Relaxed point defects in BaSr2Sc2CuLiTe2O5 (I-4m2)

Each is one defect in a periodic cell, named by the atoms that it adds and removes. Nearby atoms may have rearranged, and its site needn't be the most stable one. Unless it was free, the lattice is the bulk crystal's, which may come from another functional.

Sc in place of one O atom (Ba9Cu9Li9O44Sc19Sr18Te18, charge +5), loosely relaxed in r2SCAN:
126
Lattice="12.5737 0 0 0 12.5737 0 6.2868 6.2868 14.1469" pbc="T T T"
Ba 2.102 6.274 0.043
Ba 6.265 6.273 0.043
O 0.02 8.352 0.036
O 4.184 8.392 0.021
O 8.347 8.355 0.031
O 4.184 4.133 0.055
Ba 10.472 6.393 0.051
O 8.353 4.253 0.153
O 12.594 4.256 0.157
Ba 10.478 2.775 0.69
Sc 4.186 12.582 1.949
Sc 8.258 12.607 1.906
Sc 12.689 12.608 1.902
Sc 4.186 8.403 2.033
Sc 8.365 8.411 2.036
Sc 12.578 8.411 2.042
Sc 4.186 4.19 2.074
O 2.054 12.597 2.053
O 6.318 12.601 2.061
Sc 8.278 4.332 2.203
Sc 12.67 4.338 2.213
O 8.555 10.606 2.24
O 12.388 10.607 2.242
O 4.184 2.081 2.294
O 4.189 6.31 2.29
O 10.472 8.361 2.264
O 2.085 8.479 2.271
O 6.286 8.478 2.272
O 4.186 10.518 2.274
O 8.567 2.037 2.383
O 12.389 2.044 2.387
O 2.104 4.179 2.356
O 6.268 4.17 2.351
O 8.307 6.35 2.365
O 12.639 6.352 2.378
O 10.472 4.352 2.488
Sr 2.1 2.105 3.817
Sr 6.27 2.099 3.82
Sr 6.225 6.358 3.846
Sr 2.099 10.492 3.77
Sr 6.272 10.495 3.771
Sr 2.155 6.362 3.851
Sr 10.47 6.375 3.878
Sr 10.47 10.341 3.903
Sr 10.47 2.281 4.14
Te 4.181 12.568 5.414
Te 8.402 12.559 5.368
Te 12.536 12.564 5.357
Te 4.186 4.199 5.497
Te 8.325 4.252 5.504
Te 12.619 4.253 5.504
Te 4.189 8.406 5.514
Te 8.35 8.392 5.483
Te 12.593 8.393 5.487
Li 6.299 12.546 7.03
Li 14.641 12.543 7.028
Cu 8.371 14.65 7.04
Cu 12.561 14.649 7.04
Li 6.257 4.158 7.141
Li 10.469 4.2 7.111
Li 14.686 4.155 7.138
Cu 4.186 6.28 7.138
Cu 8.37 6.316 7.146
Cu 12.562 6.315 7.146
Li 6.295 8.368 7.125
Li 10.47 8.362 7.105
Li 14.65 8.368 7.122
Cu 4.186 10.509 7.11
Cu 8.392 10.495 7.06
Cu 12.549 10.498 7.061
Li 10.471 12.516 7.06
Cu 4.183 14.637 7.09
Te 6.318 10.497 8.71
Te 10.47 10.466 8.719
Te 14.628 10.494 8.71
Te 6.307 14.585 8.702
Te 10.465 14.593 8.668
Te 14.629 14.582 8.697
Te 6.308 6.255 8.793
Te 10.462 6.269 8.754
Te 14.63 6.251 8.784
Sr 16.75 8.474 10.05
Sr 16.759 16.545 10.261
Sr 8.442 16.628 10.333
Sr 12.488 16.626 10.325
Sr 8.418 8.398 10.354
Sr 12.53 8.397 10.353
Sr 8.374 12.494 10.435
Sr 12.567 12.495 10.433
Sr 16.758 12.538 10.434
O 16.758 5.979 11.569
O 8.376 6.312 11.919
O 12.566 6.3 11.907
O 10.474 8.351 11.902
O 10.469 12.493 11.944
O 8.394 14.594 11.894
O 12.543 14.596 11.895
O 16.758 14.622 11.936
O 6.373 16.677 11.91
O 10.465 16.722 11.913
O 14.566 16.675 11.893
Sc 6.429 6.093 11.976
Sc 14.507 6.084 11.953
O 15.056 8.244 12.018
O 5.865 8.251 12.025
O 8.325 10.332 11.964
O 12.616 10.335 11.966
O 16.757 10.548 11.996
O 6.304 12.509 11.956
O 14.635 12.511 11.958
Sc 10.471 6.266 12.129
Sc 10.471 10.432 12.187
Sc 6.315 14.584 12.165
Sc 10.468 14.587 12.151
Sc 14.625 14.585 12.161
Sc 6.228 10.467 12.261
Sc 14.715 10.469 12.26
Sc 16.74 7.307 12.87
O 10.479 6.283 14.117
O 15.156 6.373 14.061
O 18.328 6.38 14.072
Ba 8.431 8.442 14.138
Ba 12.512 8.446 14.138
Ba 8.462 16.645 14.109
Ba 12.472 16.641 14.111
Ba 16.759 16.564 14.108

Sc in place of one O atom (Ba9Cu9Li9O44Sc19Sr18Te18, charge -1), loosely relaxed in r2SCAN:
126
Lattice="12.5737 0 0 0 12.5737 0 6.2868 6.2868 14.1469" pbc="T T T"
Sc 8.329 4.223 1.928
Sc 8.326 12.54 1.929
Sc 4.188 4.17 1.988
Sc 12.601 4.18 1.989
Sc 4.203 8.381 1.966
Sc 8.387 8.382 1.967
Sc 12.558 8.382 1.956
Sc 4.189 12.594 1.99
Sc 12.602 12.582 1.989
O 10.441 4.131 2.121
O 10.439 12.626 2.116
O 8.318 2.094 2.168
O 2.089 4.123 2.242
O 6.278 4.199 2.244
O 4.191 6.281 2.244
O 8.384 6.283 2.236
O 12.546 6.292 2.178
O 2.095 8.38 2.197
O 6.289 8.38 2.241
O 10.467 8.379 2.23
O 4.191 10.481 2.24
O 8.381 10.48 2.237
O 12.546 10.468 2.182
O 2.09 12.638 2.242
O 4.225 2.096 2.275
O 6.276 12.564 2.255
Sc 10.437 2.091 2.553
Sr 6.324 2.094 3.744
Sr 2.112 6.321 3.682
Sr 6.29 6.289 3.722
Sr 10.486 6.279 3.695
Sr 2.113 10.442 3.682
Sr 6.289 10.475 3.725
Sr 10.484 10.483 3.694
Sr 2.103 2.094 3.861
Te 4.217 4.197 5.44
Te 8.442 4.206 5.447
Te 12.702 4.504 5.404
Te 4.196 8.383 5.436
Te 8.395 8.382 5.426
Te 12.57 8.381 5.429
Te 12.703 12.251 5.39
Te 4.212 12.565 5.444
Sr 10.938 14.669 5.382
Te 8.44 12.558 5.452
Cu 4.225 14.667 7.037
Li 6.324 4.201 7.065
Li 14.669 4.17 7.101
Cu 4.206 6.283 7.069
Cu 8.395 6.281 7.077
Li 6.305 8.382 7.058
Li 10.488 8.38 7.05
Li 14.666 8.385 7.065
Cu 4.206 10.483 7.073
Cu 8.398 10.485 7.08
Li 6.322 12.565 7.065
Li 14.654 12.6 7.1
Cu 8.339 14.671 7.129
Li 10.602 4.35 7.181
Cu 12.601 6.383 7.196
Cu 12.607 10.384 7.192
Li 10.616 12.418 7.183
Cu 12.687 14.673 7.509
Te 6.3 6.289 8.702
Te 14.714 6.297 8.742
Te 6.302 10.475 8.702
Te 14.715 10.471 8.744
Te 6.285 14.67 8.712
Te 10.466 6.341 8.767
Te 10.471 10.421 8.762
Te 10.397 14.671 8.827
Te 14.814 14.672 8.82
Sr 16.782 8.383 10.339
Sr 8.387 8.383 10.412
Sr 12.582 8.382 10.381
Sr 8.39 12.581 10.401
Sr 12.582 12.584 10.386
Sr 16.787 12.564 10.402
Sr 8.386 16.76 10.407
Sr 12.583 16.758 10.389
Sr 16.789 16.779 10.404
O 8.401 6.277 11.848
O 12.568 6.277 11.834
O 14.639 8.381 11.841
O 8.402 10.49 11.846
O 12.571 10.489 11.839
O 6.296 12.584 11.847
O 6.293 16.756 11.846
O 16.776 6.291 11.876
O 6.313 8.379 11.856
O 10.498 8.383 11.887
O 16.781 10.475 11.858
O 10.488 12.572 11.893
O 14.677 12.575 11.867
O 8.376 14.669 11.931
O 12.584 14.67 11.866
O 16.778 14.67 11.891
O 10.488 16.766 11.899
O 14.677 16.765 11.869
Sc 6.323 6.268 12.113
Sc 10.484 6.294 12.127
Sc 14.656 6.283 12.093
Sc 6.324 10.506 12.104
Sc 10.484 10.472 12.126
Sc 14.655 10.485 12.087
Sc 6.289 14.671 12.123
Sc 10.476 14.669 12.11
Sc 14.688 14.671 12.115
Ba 16.843 8.411 13.774
O 10.492 6.292 14.135
Ba 8.366 8.383 14.135
Ba 12.581 8.38 14.102
O 6.334 10.543 14.084
O 10.488 10.478 14.134
O 14.608 10.516 14.086
Ba 8.372 12.574 14.121
Ba 12.56 12.585 14.094
Ba 16.791 12.556 14.109
O 10.504 14.662 14.124
O 14.661 14.667 14.123
O 18.844 14.672 14.113
Ba 8.371 16.763 14.117
Ba 12.558 16.753 14.094
Ba 16.794 16.792 14.112
O 6.351 18.774 14.089
O 14.576 18.82 14.089

Sc in place of one O atom (Ba9Cu9Li9O44Sc19Sr18Te18, charge -3, atomic moments summing to 1.4 μB), loosely relaxed in r2SCAN:
126
Lattice="12.5737 0 0 0 12.5737 0 6.2868 6.2868 14.1469" pbc="T T T"
Sc 8.382 4.185 1.944
Sc 8.393 8.354 1.945
Sc 4.184 4.161 1.985
Sc 12.594 4.203 1.98
Sc 4.156 8.356 1.959
Sc 12.569 8.371 1.955
O 8.377 10.43 2.037
Sc 8.373 12.544 1.957
Sc 12.593 12.534 1.955
Sc 4.167 12.58 1.963
O 10.475 4.149 2.126
O 8.381 6.266 2.135
O 6.246 12.565 2.079
O 10.485 12.593 2.097
O 8.428 2.092 2.157
O 2.091 4.137 2.247
O 6.277 4.17 2.205
O 4.156 6.265 2.248
O 12.565 6.301 2.202
O 6.261 8.345 2.158
O 2.085 8.355 2.236
O 10.481 8.359 2.181
O 12.565 10.442 2.211
O 4.137 10.464 2.21
O 4.191 2.083 2.257
O 2.076 12.601 2.257
Sc 10.573 2.088 2.79
Sr 6.208 10.396 3.616
Sr 6.301 2.076 3.685
Sr 2.059 6.267 3.737
Sr 6.282 6.287 3.677
Sr 10.461 6.275 3.675
Sr 2.065 10.462 3.719
Sr 10.475 10.455 3.662
Sr 2.068 2.063 3.784
Te 8.19 12.285 4.969
Te 12.473 4.12 5.276
Te 8.318 4.347 5.322
Te 8.387 8.36 5.273
Te 4.173 4.18 5.429
Te 4.185 8.375 5.429
Te 12.56 8.366 5.421
Te 12.518 12.491 5.361
Te 4.177 12.559 5.433
Sr 10.038 14.484 5.782
Li 14.558 4.209 7.008
Cu 12.615 6.192 7.007
Cu 8.397 6.374 7.034
Li 6.377 8.457 7.01
Li 10.405 8.456 7.001
Li 14.602 12.533 7.042
Li 6.429 12.717 7.012
Cu 4.218 14.658 7.036
Li 6.338 4.158 7.056
Li 10.538 4.413 7.143
Cu 4.221 6.273 7.05
Li 14.653 8.387 7.062
Cu 4.253 10.481 7.087
Cu 12.648 10.486 7.103
Cu 12.724 14.676 7.129
Cu 8.597 11.7 7.575
Li 10.93 12.541 7.592
Cu 8.466 14.006 8.022
Te 6.321 6.311 8.664
Te 14.71 6.288 8.711
Te 10.484 6.383 8.726
Te 6.35 10.529 8.684
Te 14.734 10.47 8.74
Te 14.738 14.668 8.72
Te 10.565 10.378 8.826
Te 6.194 14.746 8.818
Te 10.701 14.839 8.942
Sr 16.818 8.397 10.328
Sr 8.39 8.399 10.387
Sr 12.615 8.375 10.396
Sr 12.63 12.56 10.441
Sr 16.801 12.555 10.385
Sr 8.403 16.763 10.38
Sr 12.648 16.822 10.433
Sr 16.783 16.795 10.398
Sr 8.429 12.558 10.491
O 8.405 6.289 11.816
O 16.799 6.299 11.848
O 14.69 8.382 11.823
O 12.591 6.299 11.879
O 6.312 8.378 11.867
O 10.514 8.378 11.888
O 8.414 10.459 11.891
O 12.605 10.472 11.888
O 16.796 10.47 11.866
O 6.296 12.579 11.899
O 10.532 12.569 11.932
O 14.704 12.564 11.866
O 8.398 14.691 11.913
O 12.616 14.676 11.93
O 16.779 14.673 11.877
O 6.304 16.767 11.859
O 10.507 16.782 11.923
O 14.706 16.77 11.89
Sc 6.33 6.269 12.096
Sc 10.48 6.298 12.123
Sc 14.697 6.302 12.101
Sc 6.32 10.493 12.111
Sc 10.511 10.457 12.133
Sc 14.691 10.468 12.099
Sc 6.293 14.676 12.108
Sc 10.508 14.683 12.118
Sc 14.704 14.66 12.121
Ba 16.815 8.378 13.852
O 10.415 6.296 14.116
O 14.667 6.305 14.071
Ba 8.371 8.398 14.121
Ba 12.603 8.36 14.116
O 6.332 10.508 14.092
O 10.481 10.462 14.137
O 14.662 10.467 14.086
Ba 8.378 12.558 14.128
Ba 12.585 12.566 14.127
Ba 16.782 12.551 14.108
O 14.696 14.614 14.097
O 6.297 14.68 14.107
O 10.456 14.655 14.124
Ba 8.382 16.746 14.106
Ba 12.609 16.767 14.111
Ba 16.759 16.774 14.108
O 6.358 18.792 14.077

Sc in place of one O atom (Ba9Cu9Li9O44Sc19Sr18Te18, charge +2, atomic moments summing to 0.7 μB), loosely relaxed in r2SCAN:
126
Lattice="12.5737 0 0 0 12.5737 0 6.2868 6.2868 14.1469" pbc="T T T"
Sc 8.323 4.274 1.908
Sc 8.323 12.492 1.908
Sc 4.194 4.183 1.981
Sc 12.612 4.275 1.953
Sc 4.194 8.382 1.974
Sc 8.391 8.382 1.964
Sc 12.573 8.383 1.978
Sc 12.611 12.49 1.954
Sc 4.194 12.582 1.981
O 8.391 2.096 2.073
O 2.072 4.133 2.241
O 10.469 4.128 2.21
O 6.297 4.193 2.232
O 4.182 6.281 2.243
O 2.094 8.382 2.231
O 6.291 8.382 2.218
O 10.481 8.382 2.233
O 4.182 10.484 2.243
O 2.071 12.631 2.24
O 6.297 12.572 2.232
O 10.468 12.639 2.213
O 4.214 2.096 2.265
O 8.402 6.291 2.254
O 12.557 6.288 2.273
O 8.401 10.475 2.254
O 12.556 10.478 2.275
Sc 10.355 2.097 2.532
Sr 6.318 2.096 3.713
Sr 2.122 6.309 3.728
Sr 6.278 6.309 3.718
Sr 10.478 6.293 3.738
Sr 2.122 10.457 3.728
Sr 6.277 10.456 3.718
Sr 10.477 10.473 3.738
Sr 2.142 2.096 3.807
Te 4.229 4.199 5.411
Te 4.202 8.384 5.432
Te 8.392 8.384 5.432
Te 12.578 8.384 5.445
Te 4.227 12.563 5.413
Sr 10.634 14.672 5.37
Te 8.355 4.254 5.491
Te 12.703 4.308 5.55
Te 8.351 12.512 5.494
Te 12.707 12.455 5.549
Cu 4.238 14.668 7.004
Li 6.256 4.202 7.109
Li 14.805 4.208 7.143
Cu 4.213 6.293 7.064
Cu 8.39 6.34 7.13
Li 6.299 8.382 7.063
Li 10.481 8.38 7.057
Li 14.683 8.383 7.066
Cu 8.391 10.422 7.132
Cu 4.214 10.473 7.065
Li 6.254 12.562 7.112
Li 14.807 12.558 7.146
Li 10.503 4.436 7.17
Cu 12.592 6.374 7.189
Cu 12.594 10.391 7.19
Li 10.504 12.329 7.17
Cu 8.246 14.671 7.167
Cu 12.826 14.662 7.233
Te 10.51 14.67 8.635
Te 6.296 6.292 8.715
Te 14.707 6.304 8.736
Te 6.297 10.47 8.718
Te 14.706 10.461 8.738
Te 6.255 14.67 8.744
Te 10.477 6.359 8.785
Te 10.479 10.402 8.782
Te 14.802 14.673 8.767
Sr 16.787 8.382 10.29
Sr 8.38 8.382 10.408
Sr 12.593 8.382 10.396
Sr 8.399 12.577 10.386
Sr 12.585 12.578 10.373
Sr 16.793 12.561 10.401
Sr 8.399 16.761 10.387
Sr 12.585 16.76 10.373
Sr 16.793 16.778 10.4
O 12.579 6.275 11.844
O 12.579 10.49 11.844
O 14.68 12.584 11.849
O 8.4 14.669 11.849
O 12.58 14.669 11.846
O 14.68 16.754 11.85
O 8.398 6.278 11.861
O 16.781 6.287 11.855
O 6.3 8.382 11.88
O 10.494 8.382 11.921
O 14.671 8.382 11.884
O 8.398 10.487 11.858
O 16.781 10.477 11.854
O 6.307 12.578 11.879
O 10.49 12.58 11.876
O 16.784 14.67 11.899
O 6.307 16.76 11.88
O 10.49 16.757 11.876
Sc 6.326 6.264 12.108
Sc 10.489 6.288 12.119
Sc 14.655 6.256 12.076
Sc 6.326 10.501 12.107
Sc 10.489 10.477 12.119
Sc 14.656 10.508 12.075
Sc 6.306 14.669 12.124
Sc 10.488 14.669 12.114
Sc 14.679 14.669 12.104
Ba 16.775 8.381 13.662
O 10.486 6.278 14.13
Ba 8.425 8.382 14.101
Ba 12.578 8.383 14.086
O 6.313 10.496 14.119
O 10.485 10.485 14.13
O 14.644 10.56 14.082
Ba 8.416 12.59 14.097
Ba 12.552 12.597 14.082
Ba 16.766 12.596 14.074
O 6.307 14.67 14.129
O 10.478 14.669 14.119
O 14.673 14.669 14.115
Ba 8.416 16.749 14.096
Ba 12.552 16.741 14.082
Ba 16.766 16.742 14.074
O 6.311 18.842 14.12
O 14.646 18.779 14.082

Sc in place of one O atom (Ba9Cu9Li9O44Sc19Sr18Te18, charge +4, atomic moments summing to 0.4 μB), loosely relaxed in r2SCAN:
126
Lattice="12.5737 0 0 0 12.5737 0 6.2868 6.2868 14.1469" pbc="T T T"
O 12.57 0.069 0.011
O 12.568 4.12 0.011
Sc 8.284 4.299 1.89
Sc 8.391 8.382 1.948
Sc 8.281 12.463 1.888
Sc 4.18 4.188 1.966
Sc 12.599 4.294 1.974
Sc 4.184 8.382 1.959
Sc 12.568 8.381 1.961
Sc 12.6 12.468 1.975
Sc 4.18 12.576 1.965
O 8.333 2.094 2.131
O 10.473 3.936 2.224
O 6.284 4.206 2.21
O 4.158 6.278 2.232
O 8.435 6.281 2.248
O 12.525 6.262 2.248
O 2.076 8.381 2.223
O 6.292 8.381 2.2
O 10.483 8.382 2.246
O 4.159 10.486 2.231
O 8.433 10.482 2.248
O 12.525 10.501 2.247
O 6.283 12.557 2.208
O 10.471 12.821 2.216
O 4.212 2.096 2.257
O 2.032 4.08 2.26
O 2.033 12.682 2.258
Sc 10.105 2.09 2.862
Sr 6.254 2.096 3.71
Sr 2.13 6.321 3.73
Sr 6.265 6.32 3.706
Sr 2.131 10.444 3.729
Sr 6.265 10.445 3.707
Sr 2.214 2.094 3.849
Sr 10.473 6.33 3.758
Sr 10.473 10.436 3.756
Te 4.247 4.215 5.407
Te 8.407 4.187 5.397
Te 4.199 8.382 5.418
Te 8.384 8.382 5.413
Te 12.585 8.382 5.432
Te 4.247 12.552 5.408
Te 8.413 12.588 5.391
Te 12.742 4.325 5.54
Te 12.73 12.452 5.533
Sr 10.722 14.669 5.587
Li 10.483 8.382 7.045
Cu 4.263 14.67 6.987
Li 6.287 4.186 7.08
Cu 4.22 6.305 7.065
Cu 8.405 6.356 7.105
Li 6.287 8.382 7.051
Li 14.698 8.383 7.062
Cu 8.407 10.411 7.102
Cu 4.221 10.46 7.063
Li 6.289 12.581 7.077
Li 14.848 4.206 7.159
Li 10.508 4.484 7.158
Cu 12.599 6.403 7.198
Cu 12.6 10.368 7.194
Li 10.507 12.282 7.157
Li 14.841 12.562 7.155
Cu 8.247 14.673 7.188
Cu 12.893 14.673 7.309
Te 10.526 14.667 8.636
Te 6.315 6.281 8.681
Te 14.713 6.307 8.727
Te 6.319 10.484 8.676
Te 14.714 10.46 8.726
Te 6.27 14.67 8.738
Te 10.475 6.367 8.774
Te 10.476 10.398 8.772
Te 14.857 14.671 8.791
Sr 16.799 8.382 10.3
Sr 8.367 8.383 10.4
Sr 12.602 8.384 10.391
Sr 16.808 12.541 10.4
Sr 8.386 12.56 10.394
Sr 12.6 12.565 10.373
Sr 8.386 16.777 10.396
Sr 12.6 16.773 10.374
Sr 16.809 16.796 10.401
O 12.579 6.281 11.847
O 12.58 10.485 11.85
O 8.398 14.669 11.84
O 12.582 14.669 11.836
O 8.389 6.287 11.872
O 16.784 6.299 11.864
O 6.284 8.382 11.873
O 10.487 8.382 11.921
O 14.687 8.383 11.892
O 8.389 10.478 11.872
O 16.784 10.466 11.862
O 6.305 12.566 11.911
O 10.488 12.579 11.865
O 14.688 12.579 11.857
O 16.79 14.669 11.896
O 6.305 16.771 11.914
O 10.488 16.758 11.866
O 14.688 16.759 11.858
Sc 6.315 6.285 12.133
Sc 10.486 6.286 12.107
Sc 14.663 6.267 12.071
Sc 6.314 10.479 12.133
Sc 10.486 10.479 12.108
Sc 14.664 10.498 12.072
Sc 6.306 14.669 12.12
Sc 10.487 14.669 12.096
Sc 14.682 14.669 12.088
Ba 16.742 8.381 13.772
Ba 12.551 8.382 14.048
Ba 12.537 12.605 14.048
Ba 16.754 12.616 14.03
Ba 12.536 16.732 14.047
Ba 16.754 16.722 14.031
O 10.468 6.278 14.122
Ba 8.461 8.382 14.062
O 10.468 10.487 14.123
O 14.661 10.532 14.085
Ba 8.421 12.599 14.068
O 6.3 14.668 14.127
O 10.469 14.668 14.104
O 14.684 14.668 14.105
Ba 8.421 16.738 14.067
O 14.659 18.805 14.083

Sc in place of one O atom (Ba9Cu9Li9O44Sc19Sr18Te18, charge -2, atomic moments summing to 0.7 μB), loosely relaxed in r2SCAN:
126
Lattice="12.5737 0 0 0 12.5737 0 6.2868 6.2868 14.1469" pbc="T T T"
Sc 8.351 4.205 1.929
Sc 8.394 8.352 1.942
Sc 8.332 12.513 1.942
Sc 4.181 4.162 1.984
Sc 12.599 4.181 1.988
Sc 4.156 8.355 1.957
Sc 12.563 8.371 1.955
O 8.388 10.431 2.034
Sc 4.163 12.581 1.959
Sc 12.593 12.568 1.975
O 8.393 2.088 2.126
O 8.396 6.257 2.145
O 6.242 12.557 2.071
O 10.469 12.629 2.133
O 2.078 4.122 2.244
O 10.469 4.099 2.178
O 6.28 4.178 2.2
O 4.15 6.263 2.242
O 12.552 6.283 2.206
O 6.265 8.339 2.156
O 2.077 8.357 2.23
O 10.479 8.359 2.187
O 4.13 10.465 2.206
O 12.555 10.458 2.211
O 4.198 2.085 2.264
O 2.066 12.62 2.259
Sc 10.456 2.08 2.726
Sr 6.209 10.388 3.617
Sr 6.318 2.076 3.687
Sr 2.061 6.27 3.729
Sr 6.278 6.291 3.686
Sr 10.462 6.267 3.691
Sr 2.068 10.465 3.716
Sr 10.472 10.458 3.672
Sr 2.077 2.066 3.81
Te 8.193 12.292 4.971
Te 8.302 4.354 5.343
Te 8.385 8.363 5.264
Te 4.191 4.192 5.418
Te 12.521 4.163 5.362
Te 4.188 8.379 5.423
Te 12.559 8.37 5.432
Te 4.197 12.549 5.419
Te 12.556 12.469 5.442
Sr 10.134 14.456 5.71
Li 14.623 4.212 7.037
Cu 8.382 6.384 7.036
Li 6.375 8.456 7.008
Li 10.399 8.458 7.003
Li 6.416 12.689 7.013
Cu 4.234 14.658 7.02
Li 6.313 4.195 7.064
Li 10.478 4.447 7.114
Cu 12.602 6.232 7.05
Cu 4.219 6.284 7.052
Li 14.66 8.395 7.061
Cu 4.254 10.477 7.088
Li 14.662 12.518 7.074
Cu 12.775 14.648 7.107
Cu 12.646 10.464 7.161
Cu 8.571 11.624 7.565
Li 10.869 12.526 7.597
Cu 8.49 13.94 7.975
Te 6.313 6.325 8.676
Te 14.701 6.293 8.706
Te 10.483 6.386 8.73
Te 6.35 10.519 8.689
Te 14.76 14.666 8.714
Te 10.56 10.371 8.838
Te 14.742 10.461 8.756
Te 6.223 14.75 8.792
Te 10.723 14.865 8.872
Sr 16.816 8.398 10.323
Sr 8.387 8.404 10.396
Sr 12.615 8.373 10.401
Sr 12.623 12.569 10.438
Sr 16.81 12.566 10.386
Sr 8.405 16.765 10.377
Sr 12.647 16.821 10.439
Sr 16.785 16.79 10.401
Sr 8.432 12.56 10.478
O 8.401 6.286 11.819
O 14.688 8.382 11.832
O 12.586 6.297 11.882
O 16.797 6.301 11.852
O 6.314 8.383 11.878
O 10.51 8.38 11.902
O 8.413 10.468 11.9
O 12.603 10.475 11.89
O 16.8 10.472 11.874
O 6.304 12.584 11.895
O 10.529 12.574 11.925
O 14.703 12.568 11.853
O 8.406 14.693 11.886
O 12.61 14.679 11.916
O 16.785 14.675 11.878
O 6.31 16.768 11.857
O 10.505 16.779 11.913
O 14.707 16.767 11.884
Sc 6.328 6.272 12.11
Sc 10.478 6.297 12.118
Sc 14.692 6.297 12.095
Sc 6.322 10.5 12.119
Sc 10.511 10.461 12.128
Sc 14.688 10.477 12.09
Sc 6.299 14.679 12.102
Sc 10.506 14.684 12.117
Sc 14.704 14.661 12.115
Ba 16.827 8.382 13.834
O 10.407 6.298 14.113
O 14.665 6.288 14.065
Ba 8.372 8.391 14.112
Ba 12.599 8.356 14.109
O 6.335 10.536 14.109
O 10.476 10.464 14.137
O 14.671 10.483 14.083
Ba 8.382 12.566 14.116
Ba 12.578 12.576 14.104
Ba 16.786 12.56 14.1
O 14.695 14.612 14.094
O 6.302 14.676 14.106
O 10.459 14.655 14.12
Ba 8.379 16.754 14.102
Ba 12.59 16.756 14.098
Ba 16.771 16.774 14.11
O 6.354 18.776 14.095

Sc in place of one O atom (Ba9Cu9Li9O44Sc19Sr18Te18, charge -4, atomic moments summing to 0.7 μB), relaxed in r2SCAN:
126
Lattice="12.5737 0 0 0 12.5737 0 6.2868 6.2868 14.1469" pbc="T T T"
O 4.177 8.368 0.003
Sc 8.344 4.2 1.913
Sc 12.604 4.219 1.899
Sc 8.391 8.356 1.946
Sc 4.184 12.568 1.947
O 10.437 4.106 1.984
Sc 4.188 4.164 1.965
Sc 4.161 8.356 1.979
Sc 12.561 8.37 1.951
Sc 8.366 12.543 1.954
Sc 12.597 12.516 1.956
O 2.099 4.133 2.124
O 8.381 6.261 2.133
O 12.555 6.288 2.118
O 8.402 10.444 2.05
O 6.265 12.574 2.089
O 8.447 2.1 2.165
O 6.273 4.165 2.214
O 4.157 6.259 2.247
O 6.271 8.345 2.18
O 2.078 8.356 2.234
O 10.476 8.35 2.19
O 12.544 10.444 2.163
O 4.152 10.467 2.229
O 2.084 12.579 2.221
O 10.495 12.669 2.154
O 4.204 2.077 2.25
Sc 10.528 2.138 2.841
Sr 6.241 10.415 3.626
Sr 2.113 2.04 3.737
Sr 6.303 2.087 3.699
Sr 2.012 6.223 3.748
Sr 10.454 6.247 3.676
Sr 6.27 6.277 3.694
Sr 2.056 10.449 3.723
Sr 10.469 10.446 3.684
Te 12.37 3.878 4.758
Te 8.243 12.362 4.985
Te 8.293 4.321 5.318
Te 8.388 8.351 5.287
Te 12.504 12.458 5.255
Te 4.087 4.184 5.446
Te 12.566 8.316 5.398
Te 4.18 8.369 5.414
Te 4.165 12.559 5.435
Sr 10.159 14.546 5.932
Li 14.232 4.203 6.88
Li 6.284 4.185 7.035
Cu 8.409 6.328 7.032
Li 6.366 8.436 7.009
Li 10.441 8.368 7.013
Cu 12.634 10.445 6.985
Li 6.417 12.686 7.015
Li 14.495 12.697 7.018
Cu 4.184 14.659 7.036
Li 11.188 4.428 7.122
Cu 4.218 6.277 7.062
Li 14.649 8.331 7.074
Cu 4.232 10.47 7.074
Cu 12.762 6.206 7.165
Cu 8.609 11.65 7.579
Li 10.984 12.571 7.607
Cu 12.637 15.022 7.597
Cu 8.415 13.919 8.066
Te 6.321 6.313 8.674
Te 6.335 10.511 8.681
Te 14.689 10.512 8.665
Te 10.438 6.341 8.773
Te 14.819 6.332 8.832
Te 10.587 10.371 8.779
Te 6.172 14.761 8.805
Te 14.824 14.663 8.857
Te 10.541 14.778 9.133
Sr 16.819 8.413 10.338
Sr 12.659 16.836 10.298
Sr 8.398 8.39 10.373
Sr 12.619 8.364 10.368
Sr 16.806 12.555 10.392
Sr 8.389 16.78 10.396
Sr 16.788 16.809 10.415
Sr 8.428 12.546 10.522
Sr 12.627 12.587 10.453
O 12.599 10.471 11.838
O 8.397 6.301 11.864
O 12.594 6.3 11.873
O 16.812 6.305 11.914
O 6.311 8.377 11.856
O 10.519 8.38 11.891
O 14.686 8.397 11.855
O 8.421 10.444 11.882
O 16.78 10.473 11.859
O 6.296 12.578 11.891
O 14.703 12.563 11.888
O 16.792 14.675 11.938
O 6.307 16.772 11.878
O 14.707 16.776 11.912
O 10.527 12.557 11.983
O 8.382 14.687 11.992
O 12.616 14.671 11.966
O 10.492 16.787 11.973
Sc 6.324 6.277 12.118
Sc 10.487 6.291 12.103
Sc 14.7 6.303 12.084
Sc 6.316 10.486 12.072
Sc 10.523 10.458 12.123
Sc 14.669 10.476 12.091
Sc 6.298 14.677 12.126
Sc 10.505 14.693 12.12
Sc 14.706 14.671 12.105
Ba 16.796 8.387 13.884
O 6.327 10.484 14.031
Ba 12.605 16.76 14.048
O 10.444 6.305 14.11
O 14.678 6.305 14.078
Ba 12.589 8.347 14.085
Ba 8.389 8.393 14.09
O 10.526 10.444 14.124
O 14.579 10.473 14.071
Ba 8.4 12.583 14.117
Ba 12.575 12.598 14.105
Ba 16.771 12.565 14.083
O 14.693 14.626 14.103
O 6.289 14.678 14.117
Ba 8.399 16.742 14.095
Ba 16.757 16.761 14.094
O 6.35 18.805 14.101
